Relaxed structures from a DFT study of these cases:
- tetrakis(dimethylamido)hafnium adsorbed on a full inhibitor layer of acetic acid (bound by AcOH → C2H3O2* + H*; 3.2 per nm²) on bare C54-TiSi2(001)
- the reaction [C2H3O2]* + Hf(NMe2)4 → NMe2* + [C2H3O2]Hf(NMe2)3* (Hf(NMe2)4 = tetrakis(dimethylamido)hafnium) at a full inhibitor layer of acetic acid (bound by AcOH → C2H3O2* + H*; 3.2 per nm²) on bare C54-TiSi2(001)
- tetrakis(dimethylamido)hafnium adsorbed on a full inhibitor layer of acetic acid (bound by AcOH → C2H3O2* + H*; 3.2 per nm²), less one molecule per cell, on bare C54-TiSi2(001)
- the reaction Hf(NMe2)4 → C8H23HfN4* + H* (by C-H scission; Hf(NMe2)4 = tetrakis(dimethylamido)hafnium) at a full inhibitor layer of acetic acid (bound by AcOH → C2H3O2* + H*; 3.2 per nm²), less one molecule per cell, on bare C54-TiSi2(001)
- the reaction [C2H3O2]* + Hf(NMe2)4 → NMe2* + [C2H3O2]Hf(NMe2)3* (Hf(NMe2)4 = tetrakis(dimethylamido)hafnium) at a full inhibitor layer of acetic acid (bound by AcOH → C2H3O2* + H*; 3.2 per nm²), less one molecule per cell, on bare C54-TiSi2(001)
- the reaction Hf(NMe2)4 → Hf(NMe2)3* + NMe2* (Hf(NMe2)4 = tetrakis(dimethylamido)hafnium) at a full inhibitor layer of acetic acid (bound by AcOH → C2H3O2* + H*; 3.2 per nm²), less one molecule per cell, on bare C54-TiSi2(001)

They can include metastable forms and reference structures, such as a clean host or a free molecule. Learned potentials proposed many of the starting structures, and made any amorphous part.

A slab (C16H40HfN4O8Si64Ti32), relaxed in r2SCAN+rVV10 with the first 48 atoms held:
165
Lattice="12.5473 0 0 -1.763 12.492 0 0 0 27.5" pbc="T T F"
Si 4.962 0.254 6
Ti 2.242 0.781 6
Si 12.07 1.307 6
Si 9.447 1.816 6
Ti 6.727 2.342 6
Si 4.008 2.869 6
Si 1.384 3.377 6
Ti 11.212 3.904 6
Si 8.493 4.43 6
Si 5.869 4.939 6
Ti 3.15 5.465 6
Si 0.43 5.992 6
Si 10.354 6.5 6
Ti 7.634 7.027 6
Si 4.915 7.553 6
Si 2.292 8.062 6
Ti -0.428 8.588 6
Si 9.4 9.115 6
Si 6.776 9.623 6
Ti 4.057 10.15 6
Si 1.338 10.676 6
Si -1.286 11.184 6
Ti 8.542 11.711 6
Si 5.822 12.238 6
Ti 0 0 8.127
Si 9.828 0.527 8.127
Si 7.204 1.035 8.127
Ti 4.485 1.562 8.127
Si 1.765 2.088 8.127
Si 11.689 2.596 8.127
Ti 8.97 3.123 8.127
Si 6.25 3.65 8.127
Si 3.627 4.158 8.127
Ti 0.907 4.684 8.127
Si 10.735 5.211 8.127
Si 8.112 5.719 8.127
Ti 5.392 6.246 8.127
Si 2.673 6.773 8.127
Si 0.049 7.281 8.127
Ti 9.877 7.808 8.127
Si 7.158 8.334 8.127
Si 4.534 8.842 8.127
Ti 1.815 9.369 8.127
Si -0.905 9.896 8.127
Si 9.019 10.404 8.127
Ti 6.299 10.931 8.127
Si 3.58 11.457 8.127
Si 0.956 11.965 8.127
Si 5.416 2.644 10.226
Si -0.053 3.643 10.217
Si 5.409 9.903 10.245
Si 9.796 11.468 10.239
Si 7.163 12.036 10.237
Ti 6.248 0.036 10.263
Si 3.525 0.531 10.305
Si 0.918 1 10.3
Ti 10.747 1.56 10.28
Si 8.053 2.082 10.306
Ti 2.66 3.151 10.271
Si 9.891 4.159 10.323
Ti 7.173 4.681 10.342
Si 4.433 5.3 10.318
Si 1.856 5.75 10.294
Ti 11.659 6.231 10.276
Si 8.961 6.706 10.292
Si 6.345 7.297 10.259
Ti 3.577 7.836 10.251
Si 0.834 8.373 10.289
Si 10.835 8.839 10.326
Ti 8.083 9.335 10.323
Si 2.787 10.388 10.26
Ti 0.027 10.934 10.333
Si 7.583 10.883 12.245
Si 5.813 1.528 12.303
Si 3.365 1.875 12.314
Ti 0.424 2.348 12.325
Si 1.945 4.436 12.339
Si -0.534 4.803 12.348
Si 10.91 7.468 12.333
Si 5.079 11.115 12.303
Si 11.148 0.233 12.405
Si 10.312 2.897 12.368
Ti 4.889 3.96 12.361
Si 6.614 6.071 12.393
Ti 5.943 8.677 12.448
Si 3.31 9.227 12.401
Si 0.93 9.73 12.394
Ti 2.512 11.798 12.437
Si -0.846 12.082 12.398
Si 7.54 3.27 12.486
Si 4.25 6.879 12.474
Ti 1.272 7.024 12.464
Si 8.524 7.87 12.472
Ti 10.081 10.095 12.456
Ti 8.582 0.844 12.616
Ti 9.423 5.426 12.631
O 2.107 1.63 13.489
O 3.225 4.639 13.516
H 5.952 5.023 13.505
O -0.396 7.759 13.505
H 10.29 0.774 13.624
H 11.145 5.359 13.555
C 1.958 0.173 13.945
C -0.147 9.192 13.95
H 7.47 3.503 14.036
C 3.318 6.07 14.003
O -1.347 9.828 13.995
O 1.431 12.111 14.011
O 2.05 6.543 14.15
O 8.621 8.594 14.22
O 6.427 8.911 14.477
N 8.231 0.987 14.787
H 6.183 1.573 14.8
H -0.332 3.99 14.863
N 9.114 5.265 14.854
C 7.591 8.907 14.932
H 4.69 12.321 14.918
H 7.54 6.697 15.033
H 7.017 5.033 15.114
H 0.282 0.693 15.171
C 6.837 0.812 15.226
Hf 9.176 3.017 15.212
H 6.863 11.455 15.248
C 1.258 0.216 15.276
H 5.007 5.593 15.278
C 4.026 6.062 15.336
H 1.373 8.443 15.279
C 0.514 9.111 15.302
H 10.047 0.014 15.381
C 7.817 5.709 15.396
H 11.142 5.723 15.388
H 10.024 7.064 15.537
C 7.208 12.451 15.549
H 0.846 10.106 15.598
H -0.665 11.69 15.629
H 0.558 2.727 15.71
C 10.126 5.982 15.67
H 4.147 7.093 15.672
C -0.282 3.425 15.795
H 1.864 0.769 16
H -0.214 8.735 16.028
N 11.012 2.741 16.069
H 3.402 5.519 16.051
H 6.134 3.159 16.167
H 6.769 0.871 16.319
C 7.869 9.237 16.362
H 8.689 9.954 16.418
H 7.849 5.742 16.491
H 8.772 0.063 16.625
H -0.032 4.135 16.598
H 9.99 5.753 16.736
H 8.206 8.326 16.864
H 6.98 9.62 16.855
H 11.843 1.034 17.024
N 8.099 3.241 16.958
C 6.655 3.325 17.109
C 11.167 1.873 17.229
H 6.358 4.319 17.474
H 10.209 1.464 17.551
H 6.28 2.593 17.839
H 11.591 2.43 18.077
H 9.786 3.723 18.139
C 8.705 3.646 18.218
H 8.323 4.629 18.535
H 8.464 2.939 19.026

A slab (C16H40HfN4O8Si64Ti32), relaxed in r2SCAN+rVV10 with the first 48 atoms held:
165
Lattice="12.5473 0 0 -1.763 12.492 0 0 0 27.5" pbc="T T F"
Si 4.962 0.254 6
Ti 2.242 0.781 6
Si 12.07 1.307 6
Si 9.447 1.816 6
Ti 6.727 2.342 6
Si 4.008 2.869 6
Si 1.384 3.377 6
Ti 11.212 3.904 6
Si 8.493 4.43 6
Si 5.869 4.939 6
Ti 3.15 5.465 6
Si 0.43 5.992 6
Si 10.354 6.5 6
Ti 7.634 7.027 6
Si 4.915 7.553 6
Si 2.292 8.062 6
Ti -0.428 8.588 6
Si 9.4 9.115 6
Si 6.776 9.623 6
Ti 4.057 10.15 6
Si 1.338 10.676 6
Si -1.286 11.184 6
Ti 8.542 11.711 6
Si 5.822 12.238 6
Ti 0 0 8.127
Si 9.828 0.527 8.127
Si 7.204 1.035 8.127
Ti 4.485 1.562 8.127
Si 1.765 2.088 8.127
Si 11.689 2.596 8.127
Ti 8.97 3.123 8.127
Si 6.25 3.65 8.127
Si 3.627 4.158 8.127
Ti 0.907 4.684 8.127
Si 10.735 5.211 8.127
Si 8.112 5.719 8.127
Ti 5.392 6.246 8.127
Si 2.673 6.773 8.127
Si 0.049 7.281 8.127
Ti 9.877 7.808 8.127
Si 7.158 8.334 8.127
Si 4.534 8.842 8.127
Ti 1.815 9.369 8.127
Si -0.905 9.896 8.127
Si 9.019 10.404 8.127
Ti 6.299 10.931 8.127
Si 3.58 11.457 8.127
Si 0.956 11.965 8.127
Ti 10.768 1.539 10.226
Si -0.049 3.639 10.249
Si 5.412 9.893 10.228
Ti 6.264 0.039 10.275
Si 3.539 0.526 10.317
Si 0.935 0.997 10.285
Si 8.06 2.074 10.305
Si 5.451 2.618 10.275
Ti 2.678 3.142 10.277
Si 9.887 4.11 10.253
Ti 7.169 4.694 10.272
Si 4.428 5.285 10.328
Si 1.855 5.744 10.308
Ti 11.642 6.206 10.314
Si 8.945 6.744 10.251
Si 6.326 7.303 10.258
Ti 3.585 7.833 10.253
Si 0.835 8.362 10.303
Si 10.847 8.837 10.33
Ti 8.078 9.341 10.346
Si 2.792 10.388 10.267
Ti 0.038 10.923 10.336
Si 9.794 11.479 10.256
Si 7.164 12.04 10.258
Si 3.421 1.881 12.318
Ti 0.48 2.322 12.336
Si 10.449 2.798 12.336
Si 7.566 10.9 12.292
Si 5.053 11.101 12.271
Si 11.206 0.24 12.352
Si 5.859 1.461 12.442
Si 7.566 3.377 12.353
Ti 4.954 3.963 12.395
Si 1.96 4.435 12.36
Ti 9.388 5.39 12.363
Si 6.686 6.03 12.388
Si 4.318 6.82 12.431
Si 10.869 7.471 12.35
Ti 5.948 8.681 12.445
Si 3.284 9.207 12.397
Si 0.904 9.717 12.413
Si -0.788 12.08 12.396
Si -0.57 4.783 12.451
Ti 1.232 7.003 12.487
Ti 10.095 10.098 12.458
Ti 2.498 11.781 12.46
Ti 8.554 0.834 12.641
Si 8.509 7.815 12.556
O 2.159 1.637 13.49
H 8.334 4.169 13.52
O 3.255 4.645 13.527
O -0.435 7.743 13.53
H 9.658 2.179 13.569
H 6.152 4.95 13.557
H 10.911 5.341 13.611
C 1.98 0.189 13.967
C 3.379 6.083 13.978
C -0.185 9.17 13.969
O 11.156 9.809 14.017
O 2.122 6.587 14.123
O 1.442 12.104 14.061
O 8.514 8.25 14.381
O 6.342 8.747 14.48
N 8.399 0.441 14.905
H 5.587 11.067 14.915
C 7.456 8.579 15.029
H 8.087 11.369 14.993
H 4.56 12.484 15.096
H 10.504 0.494 15.187
H 0.367 0.899 15.201
H 4.729 1.57 15.211
H 5.074 5.604 15.23
C 1.273 0.296 15.295
H 11.163 4.067 15.289
H 9.428 5.75 15.348
C 4.105 6.098 15.299
H 1.361 8.464 15.29
C 0.477 9.099 15.32
C 5.532 12.062 15.369
C 7.886 12.355 15.436
H 4.021 3.129 15.629
H 4.255 7.137 15.599
H 0.77 10.104 15.624
H -0.773 11.794 15.641
H 1.941 0.767 16.022
C 4.682 2.331 15.991
H 10.881 2.479 16.003
H 7.836 5.355 16.004
H 3.482 5.595 16.044
H -0.236 8.688 16.041
Hf 7.909 2.235 16.067
C 10.65 3.544 16.107
N 9.22 3.775 16.068
C 8.908 5.187 16.139
N 6 2.828 16.325
C 7.588 8.735 16.509
H 5.573 11.929 16.46
H 7.829 12.232 16.526
H 8.616 8.966 16.779
H 4.199 1.88 16.873
H 6.902 9.5 16.868
H 7.311 7.786 16.979
H 11.094 3.891 17.053
H 9.216 5.626 17.102
H 5.447 4.691 17.193
C 5.955 3.755 17.448
H 6.966 4.01 17.792
N 8.213 1.432 17.917
H 10.27 1.857 18.074
H 6.202 0.862 18.17
H 5.431 3.31 18.306
C 7.148 0.857 18.714
C 9.451 1.45 18.666
H 9.743 0.436 18.984
H 5.608 12.306 18.99
H 9.364 2.06 19.578
H 7.003 1.41 19.655

A slab (C16H40HfN4O8Si64Ti32), relaxed in r2SCAN+rVV10 with the first 48 atoms held:
165
Lattice="12.5473 0 0 -1.763 12.492 0 0 0 27.5" pbc="T T F"
Si 4.962 0.254 6
Ti 2.242 0.781 6
Si 12.07 1.307 6
Si 9.447 1.816 6
Ti 6.727 2.342 6
Si 4.008 2.869 6
Si 1.384 3.377 6
Ti 11.212 3.904 6
Si 8.493 4.43 6
Si 5.869 4.939 6
Ti 3.15 5.465 6
Si 0.43 5.992 6
Si 10.354 6.5 6
Ti 7.634 7.027 6
Si 4.915 7.553 6
Si 2.292 8.062 6
Ti -0.428 8.588 6
Si 9.4 9.115 6
Si 6.776 9.623 6
Ti 4.057 10.15 6
Si 1.338 10.676 6
Si -1.286 11.184 6
Ti 8.542 11.711 6
Si 5.822 12.238 6
Ti 0 0 8.127
Si 9.828 0.527 8.127
Si 7.204 1.035 8.127
Ti 4.485 1.562 8.127
Si 1.765 2.088 8.127
Si 11.689 2.596 8.127
Ti 8.97 3.123 8.127
Si 6.25 3.65 8.127
Si 3.627 4.158 8.127
Ti 0.907 4.684 8.127
Si 10.735 5.211 8.127
Si 8.112 5.719 8.127
Ti 5.392 6.246 8.127
Si 2.673 6.773 8.127
Si 0.049 7.281 8.127
Ti 9.877 7.808 8.127
Si 7.158 8.334 8.127
Si 4.534 8.842 8.127
Ti 1.815 9.369 8.127
Si -0.905 9.896 8.127
Si 9.019 10.404 8.127
Ti 6.299 10.931 8.127
Si 3.58 11.457 8.127
Si 0.956 11.965 8.127
Ti 10.768 1.543 10.24
Si -0.044 3.642 10.246
Si 9.884 4.133 10.226
Si 5.413 9.897 10.238
Ti 6.261 0.039 10.281
Si 3.538 0.532 10.32
Si 0.933 0.995 10.298
Si 8.041 2.073 10.286
Si 5.445 2.621 10.272
Ti 2.676 3.14 10.285
Ti 7.167 4.691 10.28
Si 4.43 5.288 10.336
Si 1.858 5.733 10.309
Ti 11.644 6.209 10.308
Si 8.935 6.748 10.254
Si 6.324 7.309 10.258
Ti 3.58 7.831 10.253
Si 0.835 8.361 10.295
Si 10.847 8.834 10.328
Ti 8.08 9.338 10.342
Si 2.794 10.384 10.264
Ti 0.041 10.922 10.334
Si 9.804 11.472 10.254
Si 7.163 12.048 10.262
Si 3.396 1.876 12.34
Ti 0.448 2.331 12.345
Si 10.377 2.863 12.293
Si 10.871 7.465 12.346
Si 7.571 10.89 12.286
Si 5.078 11.113 12.291
Si 11.203 0.212 12.352
Si 5.851 1.492 12.414
Si 7.65 3.377 12.365
Ti 4.953 3.96 12.4
Si 1.946 4.425 12.37
Si -0.583 4.797 12.438
Ti 9.387 5.383 12.372
Si 6.678 6.042 12.379
Si 3.296 9.206 12.402
Si 0.916 9.712 12.409
Si -0.788 12.068 12.397
Si 4.283 6.845 12.455
Ti 1.248 7.009 12.472
Ti 5.945 8.679 12.456
Ti 10.097 10.087 12.456
Ti 2.515 11.784 12.453
Si 8.511 7.819 12.567
Ti 8.61 0.865 12.666
O 2.136 1.611 13.514
O 3.249 4.644 13.535
H 6.103 4.988 13.535
O -0.429 7.74 13.515
H 8.324 4.289 13.557
H 10.922 5.326 13.646
H 9.777 2.124 13.684
C 1.988 0.152 13.971
C 3.334 6.078 13.994
C -0.177 9.162 13.962
O -1.383 9.802 14.01
O 1.462 12.09 14.039
O 2.06 6.544 14.133
O 8.515 8.24 14.389
O 6.346 8.752 14.493
H 12.084 2.48 14.66
H 8.083 11.247 14.839
N 8.484 0.412 14.876
H 6.374 0.226 15.005
C 7.46 8.578 15.039
H 5.482 11.186 15.078
H 0.318 0.622 15.25
H 5.473 3.552 15.179
H -0.072 4.141 15.178
C 1.312 0.185 15.316
H 10.568 0.268 15.326
H 5.048 5.746 15.274
C 4.032 6.124 15.329
H 1.332 8.393 15.289
C 0.485 9.076 15.314
H 7.049 5.609 15.351
C 5.512 12.238 15.39
C 7.882 12.166 15.408
C 12.082 3.171 15.515
H 0.838 10.065 15.606
H 4.063 7.163 15.659
H -0.557 11.657 15.681
Hf 8.958 2.327 15.866
H 1.919 0.767 16.015
H 5.995 2.09 16.008
C 6.053 3.182 16.039
N 10.749 3.285 16.041
N 7.426 3.636 16.002
H 3.454 5.533 16.046
H -0.247 8.715 16.042
H 8.593 5.375 16.148
C 7.546 5.066 16.167
H 0.24 2.776 16.261
C 7.615 8.75 16.514
H 7.726 11.903 16.459
H 5.492 12.263 16.49
H 8.532 9.3 16.727
H 10.986 5.239 16.829
H 6.749 9.253 16.935
H 5.539 3.522 16.95
H 7.717 7.763 16.972
H 7.096 5.397 17.116
C 10.75 4.218 17.161
H 9.777 4.236 17.663
H 11.001 1.203 17.798
N 8.927 1.569 17.767
H 11.495 3.927 17.915
H 6.881 1.858 18.164
C 10.121 1.1 18.438
H 10.04 0.039 18.729
C 7.786 1.497 18.653
H 7.595 0.465 18.99
H 10.311 1.667 19.362
H 7.941 2.104 19.559

A slab (C16H40HfN4O8Si64Ti32), relaxed in r2SCAN+rVV10 with the first 48 atoms held:
165
Lattice="12.5473 0 0 -1.763 12.492 0 0 0 27.5" pbc="T T F"
Si 4.962 0.254 6
Ti 2.242 0.781 6
Si 12.07 1.307 6
Si 9.447 1.816 6
Ti 6.727 2.342 6
Si 4.008 2.869 6
Si 1.384 3.377 6
Ti 11.212 3.904 6
Si 8.493 4.43 6
Si 5.869 4.939 6
Ti 3.15 5.465 6
Si 0.43 5.992 6
Si 10.354 6.5 6
Ti 7.634 7.027 6
Si 4.915 7.553 6
Si 2.292 8.062 6
Ti -0.428 8.588 6
Si 9.4 9.115 6
Si 6.776 9.623 6
Ti 4.057 10.15 6
Si 1.338 10.676 6
Si -1.286 11.184 6
Ti 8.542 11.711 6
Si 5.822 12.238 6
Ti 0 0 8.127
Si 9.828 0.527 8.127
Si 7.204 1.035 8.127
Ti 4.485 1.562 8.127
Si 1.765 2.088 8.127
Si 11.689 2.596 8.127
Ti 8.97 3.123 8.127
Si 6.25 3.65 8.127
Si 3.627 4.158 8.127
Ti 0.907 4.684 8.127
Si 10.735 5.211 8.127
Si 8.112 5.719 8.127
Ti 5.392 6.246 8.127
Si 2.673 6.773 8.127
Si 0.049 7.281 8.127
Ti 9.877 7.808 8.127
Si 7.158 8.334 8.127
Si 4.534 8.842 8.127
Ti 1.815 9.369 8.127
Si -0.905 9.896 8.127
Si 9.019 10.404 8.127
Ti 6.299 10.931 8.127
Si 3.58 11.457 8.127
Si 0.956 11.965 8.127
Ti 10.768 1.539 10.225
Si -0.049 3.639 10.249
Si 5.412 9.893 10.229
Ti 6.264 0.039 10.275
Si 3.54 0.527 10.317
Si 0.935 0.997 10.285
Si 8.06 2.074 10.306
Si 5.453 2.617 10.276
Ti 2.678 3.142 10.276
Si 9.887 4.112 10.252
Ti 7.169 4.695 10.271
Si 4.428 5.284 10.329
Si 1.855 5.742 10.308
Ti 11.642 6.206 10.313
Si 8.943 6.746 10.25
Si 6.324 7.304 10.257
Ti 3.584 7.832 10.254
Si 0.836 8.362 10.301
Si 10.848 8.836 10.329
Ti 8.078 9.342 10.347
Si 2.793 10.386 10.267
Ti 0.038 10.923 10.337
Si 9.794 11.479 10.255
Si 7.163 12.04 10.258
Si 3.423 1.88 12.318
Ti 0.481 2.322 12.337
Si 10.45 2.8 12.333
Si 10.873 7.47 12.349
Si 7.565 10.9 12.293
Si 5.053 11.1 12.273
Si 11.206 0.239 12.351
Si 5.858 1.46 12.445
Si 7.568 3.378 12.353
Ti 4.954 3.962 12.397
Si 1.959 4.433 12.36
Ti 9.387 5.393 12.361
Si 6.689 6.031 12.389
Si 4.318 6.818 12.431
Ti 5.947 8.678 12.444
Si 3.287 9.204 12.399
Si 0.907 9.715 12.414
Si -0.788 12.083 12.397
Si -0.569 4.786 12.451
Ti 1.236 7.004 12.485
Ti 10.099 10.101 12.455
Ti 2.497 11.78 12.46
Ti 8.554 0.835 12.64
Si 8.512 7.822 12.552
O 2.161 1.638 13.49
H 8.337 4.171 13.517
O 3.254 4.641 13.528
O -0.434 7.743 13.529
H 9.657 2.181 13.564
H 6.155 4.955 13.557
H 10.907 5.344 13.611
C 1.981 0.189 13.967
C 3.378 6.078 13.978
C -0.183 9.17 13.969
O 11.159 9.811 14.014
O 2.121 6.582 14.122
O 1.443 12.103 14.061
O 8.521 8.267 14.372
O 6.346 8.747 14.48
N 8.396 0.446 14.904
H 5.583 11.072 14.902
C 7.463 8.59 15.024
H 8.084 11.377 15.002
H 4.557 12.485 15.108
H 10.501 0.504 15.177
H 0.371 0.903 15.205
H 4.71 1.566 15.186
H 5.071 5.595 15.23
C 1.276 0.298 15.297
H 11.128 4.061 15.269
H 9.389 5.758 15.345
C 4.104 6.093 15.299
H 1.356 8.46 15.297
C 0.474 9.097 15.323
C 5.533 12.061 15.369
C 7.886 12.367 15.437
H 3.979 3.107 15.63
H 4.259 7.13 15.6
H 0.767 10.102 15.628
H -0.772 11.796 15.642
H 1.947 0.765 16.023
C 4.655 2.314 15.978
H 10.848 2.485 16.011
H 7.798 5.356 15.998
H 3.478 5.592 16.043
H -0.245 8.689 16.04
Hf 7.88 2.236 16.059
C 10.616 3.552 16.097
N 9.185 3.78 16.056
C 8.87 5.19 16.133
N 5.967 2.825 16.312
C 7.612 8.754 16.502
H 5.585 11.915 16.457
H 7.832 12.256 16.528
H 8.587 9.177 16.735
H 4.183 1.843 16.856
H 6.808 9.37 16.899
H 11.059 3.916 17.036
H 7.558 7.766 16.966
H 9.177 5.625 17.098
H 5.381 4.669 17.2
C 5.912 3.742 17.443
H 6.92 4.02 17.778
N 8.185 1.445 17.913
H 6.181 0.836 18.139
H 10.228 1.924 18.103
H 5.407 3.279 18.303
C 7.121 0.847 18.694
C 9.41 1.493 18.681
H 9.724 0.487 19.001
H 5.597 12.299 18.969
H 6.953 1.393 19.634
H 9.292 2.097 19.594

A slab (C8H16O8Si64Ti32), relaxed in r2SCAN+rVV10 with the first 48 atoms held:
128
Lattice="12.5473 0 0 -1.763 12.492 0 0 0 25" pbc="T T F"
Si 4.962 0.254 6
Ti 2.242 0.781 6
Si 12.07 1.307 6
Si 9.447 1.816 6
Ti 6.727 2.342 6
Si 4.008 2.869 6
Si 1.384 3.377 6
Ti 11.212 3.904 6
Si 8.493 4.43 6
Si 5.869 4.939 6
Ti 3.15 5.465 6
Si 0.43 5.992 6
Si 10.354 6.5 6
Ti 7.634 7.027 6
Si 4.915 7.553 6
Si 2.292 8.062 6
Ti -0.428 8.588 6
Si 9.4 9.115 6
Si 6.776 9.623 6
Ti 4.057 10.15 6
Si 1.338 10.676 6
Si -1.286 11.184 6
Ti 8.542 11.711 6
Si 5.822 12.238 6
Ti 0 0 8.127
Si 9.828 0.527 8.127
Si 7.204 1.035 8.127
Ti 4.485 1.562 8.127
Si 1.765 2.088 8.127
Si 11.689 2.596 8.127
Ti 8.97 3.123 8.127
Si 6.25 3.65 8.127
Si 3.627 4.158 8.127
Ti 0.907 4.684 8.127
Si 10.735 5.211 8.127
Si 8.112 5.719 8.127
Ti 5.392 6.246 8.127
Si 2.673 6.773 8.127
Si 0.049 7.281 8.127
Ti 9.877 7.808 8.127
Si 7.158 8.334 8.127
Si 4.534 8.842 8.127
Ti 1.815 9.369 8.127
Si -0.905 9.896 8.127
Si 9.019 10.404 8.127
Ti 6.299 10.931 8.127
Si 3.58 11.457 8.127
Si 0.956 11.965 8.127
Ti 10.762 1.535 10.229
Si 8.036 2.114 10.245
Si 9.89 4.114 10.249
Si 7.179 12.004 10.227
Ti 6.269 0.038 10.274
Si 3.539 0.52 10.326
Si 0.934 0.992 10.29
Si 5.443 2.618 10.277
Ti 2.682 3.138 10.285
Si -0.052 3.636 10.255
Ti 7.16 4.705 10.27
Si 4.427 5.29 10.329
Si 1.855 5.737 10.312
Ti 11.646 6.198 10.319
Si 8.945 6.735 10.254
Si 6.324 7.314 10.261
Ti 3.585 7.833 10.257
Si 0.839 8.361 10.303
Si 10.851 8.824 10.328
Si 5.396 9.916 10.259
Si 2.796 10.391 10.269
Ti 0.037 10.918 10.337
Si 9.813 11.471 10.257
Ti 8.082 9.339 10.359
Si 3.435 1.863 12.338
Ti 0.466 2.315 12.343
Si 10.406 2.777 12.336
Si 7.577 3.38 12.349
Si 10.875 7.458 12.349
Si 7.581 10.935 12.32
Si 5.092 11.181 12.34
Si 11.193 0.228 12.367
Ti 8.561 0.866 12.374
Ti 4.945 3.964 12.393
Si 1.947 4.432 12.369
Ti 9.379 5.371 12.379
Si 6.68 6.037 12.389
Si 3.31 9.218 12.396
Si 0.922 9.713 12.417
Si -0.81 12.071 12.4
Si 5.895 1.457 12.457
Si -0.59 4.771 12.473
Si 4.317 6.84 12.455
Ti 1.241 7.005 12.49
Ti 5.958 8.694 12.466
Ti 10.087 10.075 12.452
Ti 2.516 11.777 12.482
Si 8.516 7.799 12.568
O 2.146 1.62 13.477
H 9.615 2.034 13.546
H 8.312 4.188 13.548
O 3.257 4.642 13.516
H 6.135 4.952 13.545
O -0.427 7.74 13.519
H 10.908 5.298 13.658
C 1.962 0.172 13.967
C 3.38 6.073 13.993
C -0.177 9.167 13.965
O -1.381 9.808 13.996
O 1.419 12.082 14.046
O 2.12 6.577 14.124
O 8.541 8.262 14.365
O 6.379 8.794 14.483
C 7.502 8.652 15.017
H 0.344 0.864 15.21
C 1.265 0.285 15.298
H 5.074 5.608 15.264
C 4.086 6.062 15.326
H 1.349 8.451 15.305
C 0.468 9.091 15.324
H 0.763 10.093 15.634
H 4.193 7.093 15.666
H -0.758 11.781 15.656
H 1.932 0.773 16.013
H 3.471 5.509 16.041
H -0.257 8.682 16.034
C 7.703 8.939 16.466
H 8.541 9.63 16.578
H 6.801 9.354 16.906
H 7.977 8.015 16.978
